Relaxed structures: P-3c1 Mg4Ta2O9(0001) on R-3c TeO3(0001)

2 cells of Mg4Ta2O9(0001) on 2 of TeO3(0001), with [11-20] along [2-1-10]; the film is strained by −4.9% and −4.9% in the plane and +3.5% along its normal. The learned potential PET-MAD placed the film on the substrate, for up to three pairs of terminations. DFT then relaxed up to 6 Å on each side of the interface, with the rest of the substrate held and the rest of the film rigid, and the same atoms of each slab alone.

The interface (24 Mg, 108 O, 12 Ta and 18 Te atoms), relaxed in r2SCAN+rVV10:
162
Lattice="2.4415 4.2288 0 -7.3246 4.2288 0 0 0 53.76" pbc="T T F"
Te -7.183 4.37 6.599
O -1.114 6.045 7.086
O -2.249 2.693 7.167
O -4.383 4.519 7.201
O 0.869 4.332 7.436
O -4.084 7.137 7.549
O 0.692 1.657 7.582
Te -2.439 1.42 8.616
Te -4.862 5.625 8.568
O -0.762 4.173 9.557
O -3.246 5.713 9.626
O -0.863 1.478 9.692
O -3.299 2.752 9.684
O -5.703 6.983 9.71
O -5.623 4.278 9.757
Te 0.024 2.825 10.784
Te -2.454 7.053 10.778
O -1.571 2.915 11.847
O 0.716 1.417 11.885
O -4.019 4.15 11.874
O 0.851 4.175 11.861
O -1.724 5.635 11.86
O -4.028 7.117 11.886
Te 0 0 12.976
Te -2.442 4.229 12.976
O -0.877 1.299 14.063
O -3.128 2.819 14.063
O -5.761 4.339 14.063
O -0.878 4.339 14.063
O -3.319 5.528 14.063
O -5.57 7.048 14.063
Te -2.442 1.41 15.15
Te -4.883 5.638 15.15
O 0.877 1.52 16.236
O -1.564 2.709 16.236
O -4.197 4.229 16.236
O 0.686 4.229 16.236
O -1.564 5.749 16.236
O -4.005 6.938 16.236
Te -4.883 2.819 17.323
Te 0 2.819 17.323
O -0.687 1.41 18.41
O -3.319 2.929 18.41
O 1.564 2.929 18.41
O -5.761 4.119 18.41
O -0.878 4.119 18.41
O -3.128 5.638 18.41
Te 0 0 19.497
Te -2.442 4.229 19.497
O -1.77 2.811 20.595
O -4.018 4.322 20.59
O 0.877 4.34 20.586
O -6.452 5.534 20.594
O -1.57 5.547 20.581
O -4.163 7.044 20.573
Te -4.876 5.644 21.662
Te -0.01 5.63 21.703
O -0.741 4.182 22.695
O -5.71 6.982 22.717
O -0.874 1.518 22.792
O -3.342 2.735 22.819
O -5.578 4.253 22.808
O -3.301 5.703 22.767
Te 0.064 2.832 23.858
Te -2.5 7.037 23.863
O 0.771 1.499 24.958
O -1.627 2.774 24.977
O 0.624 4.162 24.954
O -1.642 5.658 24.985
O -3.923 7.13 25.042
O -3.988 4.173 25.078
Mg -0.204 0.139 25.897
Te -2.277 4.185 25.968
Mg -4.938 5.727 26.073
O -3.126 3.026 27.348
O -3.1 5.55 27.251
O -5.683 4.272 27.386
O -0.929 4.251 27.355
O -5.557 7.16 27.379
O -0.657 1.357 27.465
Ta 0.1 2.813 28.209
Ta -4.832 2.885 28.201
Mg -7.258 4.262 28.827
Mg -2.35 4.259 28.949
O 0.81 1.593 29.746
O -4.098 4.115 29.728
O -1.612 5.851 29.729
O -3.796 7.052 29.696
O -1.361 2.855 29.772
O 0.805 4.099 29.752
Mg -2.34 1.433 30.647
Mg -4.808 5.681 30.653
Ta 0.087 2.854 31.249
Ta -4.786 2.849 31.253
O -0.834 1.471 32.128
O -3.133 2.754 32.125
O -5.528 4.336 32.134
O -0.645 4.336 32.134
O -3.276 5.7 32.128
O -5.575 6.983 32.125
Mg -7.236 4.264 33.166
Mg -2.353 4.264 33.166
Mg -2.353 1.445 33.536
Mg -4.795 5.673 33.536
O -1.572 2.955 34.574
O -3.871 4.24 34.572
O 1.012 4.24 34.572
O -6.5 5.605 34.57
O -1.617 5.605 34.57
O -4.014 7.184 34.574
Ta -4.796 2.86 35.451
Ta 0.087 2.86 35.451
Mg -7.238 4.27 36.052
Mg -2.355 4.27 36.052
O -0.64 1.607 36.961
O -3.349 2.864 36.964
O 1.534 2.864 36.964
O -5.519 4.11 36.962
O -0.636 4.11 36.962
O -3.082 5.836 36.961
Mg -2.358 1.45 37.872
Mg -4.799 5.679 37.872
Ta -4.798 2.861 38.474
Ta 0.085 2.861 38.474
O -1.573 2.748 39.353
O -4.052 4.344 39.352
O 0.831 4.344 39.352
O -6.323 5.707 39.353
O -1.44 5.707 39.353
O -4.014 6.977 39.353
Mg -7.236 4.267 40.39
Mg -2.352 4.267 40.39
Mg -2.354 1.448 40.759
Mg -4.796 5.676 40.759
O -0.655 1.368 41.8
O -3.134 2.963 41.798
O -5.71 4.233 41.793
O -0.827 4.233 41.793
O -3.096 5.597 41.8
O -5.575 7.192 41.798
Ta -4.793 2.853 42.681
Ta 0.09 2.853 42.681
Mg -7.233 4.264 43.259
Mg -2.35 4.264 43.259
O 0.831 1.593 44.182
O -1.369 2.847 44.182
O -4.068 4.125 44.183
O 0.815 4.125 44.183
O -1.61 5.822 44.182
O -3.81 7.076 44.182
Mg -2.348 1.446 45.182
Mg -4.79 5.675 45.182
Ta -4.79 2.856 45.675
Ta 0.093 2.856 45.675
O -0.834 1.525 46.588
O -3.175 2.715 46.591
O -5.476 4.324 46.595
O -0.593 4.324 46.595
O -3.276 5.754 46.588
O -5.616 6.944 46.591
Mg -7.231 4.265 47.149
Mg -2.348 4.265 47.149

The strained slab of P-3c1 Mg4Ta2O9(0001) alone (24 Mg, 54 O and 12 Ta atoms), relaxed in r2SCAN+rVV10:
90
Lattice="2.4415 4.2288 0 -7.3246 4.2288 0 0 0 33.6" pbc="T T F"
Mg -2.353 1.443 6.634
Mg -4.795 5.672 6.633
O -0.595 1.385 7.169
O -3.182 2.995 7.168
O 1.701 2.995 7.168
O -5.724 4.178 7.166
O -0.842 4.178 7.166
O -3.037 5.614 7.168
Ta -4.795 2.853 8.087
Ta 0.088 2.854 8.087
Mg -7.236 4.263 8.57
Mg -2.354 4.263 8.57
O 0.814 1.58 9.578
O -1.377 2.862 9.576
O -4.057 4.119 9.576
O 0.827 4.12 9.575
O -1.628 5.808 9.577
O -3.819 7.091 9.576
Mg -2.353 1.445 10.499
Mg -4.795 5.673 10.499
Ta -4.795 2.854 11.087
Ta 0.088 2.854 11.087
O -0.836 1.474 11.965
O -3.135 2.757 11.962
O -5.529 4.338 11.971
O -0.646 4.338 11.971
O -3.278 5.702 11.965
O -5.577 6.986 11.962
Mg -7.238 4.267 13.002
Mg -2.355 4.267 13.002
Mg -2.355 1.447 13.373
Mg -4.797 5.676 13.373
O -1.574 2.957 14.41
O -3.873 4.243 14.408
O 1.01 4.243 14.408
O -6.502 5.607 14.406
O -1.619 5.607 14.406
O -4.016 7.186 14.41
Ta -4.798 2.863 15.288
Ta 0.085 2.863 15.288
Mg -7.239 4.272 15.889
Mg -2.356 4.272 15.889
O -0.642 1.609 16.798
O -3.351 2.866 16.801
O 1.532 2.866 16.801
O -5.521 4.113 16.799
O -0.638 4.113 16.799
O -3.084 5.838 16.798
Mg -2.359 1.453 17.709
Mg -4.801 5.682 17.709
Ta -4.8 2.864 18.31
Ta 0.083 2.864 18.31
O -1.575 2.751 19.189
O -4.053 4.347 19.189
O 0.83 4.347 19.189
O -6.325 5.71 19.19
O -1.442 5.71 19.19
O -4.016 6.979 19.189
Mg -7.237 4.269 20.227
Mg -2.354 4.269 20.227
Mg -2.356 1.45 20.595
Mg -4.797 5.679 20.595
O -0.656 1.371 21.636
O -3.135 2.965 21.634
O -5.712 4.236 21.629
O -0.829 4.236 21.629
O -3.098 5.599 21.636
O -5.577 7.194 21.634
Ta -4.794 2.856 22.517
Ta 0.089 2.856 22.517
Mg -7.235 4.266 23.096
Mg -2.352 4.266 23.096
O 0.829 1.595 24.018
O -1.37 2.85 24.019
O -4.069 4.127 24.02
O 0.814 4.127 24.02
O -1.612 5.824 24.018
O -3.812 7.078 24.019
Mg -2.35 1.448 25.019
Mg -4.791 5.677 25.019
Ta -4.792 2.859 25.511
Ta 0.091 2.859 25.511
O -0.836 1.527 26.425
O -3.177 2.718 26.427
O -5.478 4.327 26.431
O -0.595 4.327 26.431
O -3.278 5.756 26.425
O -5.618 6.946 26.427
Mg -7.232 4.267 26.985
Mg -2.349 4.267 26.985

The interface (24 Mg, 108 O, 12 Ta and 18 Te atoms), relaxed in r2SCAN+rVV10:
162
Lattice="2.4415 4.2288 0 -7.3246 4.2288 0 0 0 56" pbc="T T F"
O -3 1.966 6.586
O 0.352 1.129 6.958
O 1.716 4.545 7.155
Te -2.31 1.37 8.137
Te -5.026 5.646 8.121
O -0.688 4.101 8.992
O -5.611 4.107 9.067
O -3.314 5.719 9.146
O -3.275 2.679 9.207
O -0.813 1.506 9.32
O 1.573 2.761 9.252
Te -2.426 6.992 10.3
Te 0.011 2.85 10.396
O 0.746 1.42 11.434
O -1.587 2.915 11.415
O -4.025 4.127 11.381
O 0.855 4.203 11.418
O -1.706 5.593 11.394
O -4.025 7.141 11.387
Te -7.307 4.229 12.537
Te -2.459 4.228 12.536
O -0.877 1.299 13.623
O -3.128 2.819 13.623
O -5.761 4.339 13.623
O -0.878 4.339 13.623
O -3.319 5.528 13.623
O -5.57 7.048 13.623
Te -2.442 1.41 14.71
Te -4.883 5.638 14.71
O 0.877 1.52 15.796
O -1.564 2.709 15.796
O -4.197 4.229 15.796
O 0.686 4.229 15.796
O -1.564 5.749 15.796
O -4.005 6.938 15.796
Te -4.883 2.819 16.883
Te 0 2.819 16.883
O -0.687 1.41 17.97
O -3.319 2.929 17.97
O 1.564 2.929 17.97
O -5.761 4.119 17.97
O -0.878 4.119 17.97
O -3.128 5.638 17.97
Te 0 0 19.057
Te -2.442 4.229 19.057
O -1.755 2.819 20.143
O -4.005 4.339 20.143
O 0.878 4.339 20.143
O -6.447 5.528 20.143
O -1.564 5.528 20.143
O -4.197 7.048 20.143
Te -2.436 1.412 21.218
Te -4.891 5.637 21.261
O -3.296 2.741 22.317
O -0.728 4.263 22.306
O -0.89 1.478 22.376
O 1.529 2.705 22.396
O -5.564 4.231 22.422
O -3.303 5.704 22.36
Te -0.105 2.87 23.434
Te -2.385 6.992 23.436
O -1.684 3.019 24.448
O -4.038 7.02 24.485
O -1.686 5.605 24.577
O 0.758 4.161 24.702
O 0.657 1.57 24.769
O -4.172 4.043 24.757
Te -4.85 8.391 25.472
Te -2.546 4.301 25.746
O -3.257 5.567 26.834
O -2.063 2.993 26.907
O -4.803 8.175 27.277
Mg -3.934 6.615 28.562
Mg -1.629 2.531 28.757
O 0.103 2.477 29.544
O -4.807 5.218 29.571
O 0.078 5.189 29.559
O -2.302 6.778 29.565
O -2.458 3.928 29.712
O -4.834 8.013 29.672
Ta -6.44 5.278 30.422
Ta -1.545 5.349 30.452
Mg 0.861 3.866 30.895
Mg -4.007 3.917 30.95
O -0.597 1.034 31.976
O -3.307 2.357 31.993
O -5.697 4.049 31.995
O -0.803 4.057 31.997
O -3.028 5.294 32.001
O -5.762 6.559 31.97
Mg -1.574 2.479 32.882
Mg -4.028 6.714 32.886
Ta -6.469 5.299 33.489
Ta -1.587 5.3 33.496
O -0.056 2.461 34.367
O -2.317 3.81 34.37
O -4.814 5.407 34.376
O 0.069 5.407 34.376
O -2.498 6.69 34.367
O -4.758 8.039 34.37
Mg -4.022 3.891 35.408
Mg 0.861 3.891 35.408
Mg -1.581 2.481 35.778
Mg -4.022 6.71 35.778
O -0.788 0.97 36.811
O -3.284 2.565 36.813
O -5.546 3.913 36.815
O -0.663 3.913 36.815
O -3.229 5.199 36.811
O -5.725 6.794 36.813
Ta -6.458 5.303 37.693
Ta -1.575 5.303 37.693
Mg -4.016 3.893 38.294
Mg 0.867 3.893 38.294
O 0.146 2.329 39.206
O -2.297 4.046 39.203
O -5.014 5.301 39.204
O -0.13 5.301 39.204
O -2.295 6.557 39.206
O -4.738 8.275 39.203
Mg -1.573 2.481 40.114
Mg -4.015 6.71 40.114
Ta -6.456 5.301 40.715
Ta -1.573 5.301 40.715
O -0.787 1.175 41.595
O -3.103 2.461 41.594
O -5.725 3.809 41.594
O -0.842 3.809 41.594
O -3.229 5.404 41.595
O -5.545 6.689 41.594
Mg -4.02 3.893 42.632
Mg 0.863 3.893 42.632
Mg -1.578 2.482 43
Mg -4.019 6.711 43
O 0.124 2.565 44.04
O -2.496 3.914 44.041
O -4.812 5.198 44.035
O 0.071 5.198 44.035
O -2.317 6.794 44.04
O -4.938 8.143 44.041
Ta -6.465 5.302 44.922
Ta -1.582 5.302 44.922
Mg -4.024 3.894 45.501
Mg 0.859 3.894 45.501
O -0.603 1.085 46.423
O -3.285 2.337 46.425
O -5.741 4.036 46.424
O -0.858 4.036 46.424
O -3.045 5.314 46.423
O -5.727 6.566 46.425
Mg -1.582 2.487 47.424
Mg -4.024 6.715 47.424
Ta -6.464 5.306 47.916
Ta -1.581 5.306 47.916
O -0.07 2.405 48.832
O -2.27 3.837 48.83
O -4.85 5.446 48.836
O 0.033 5.446 48.836
O -2.511 6.634 48.832
O -4.712 8.066 48.83
Mg -4.024 3.896 49.39
Mg 0.859 3.896 49.39
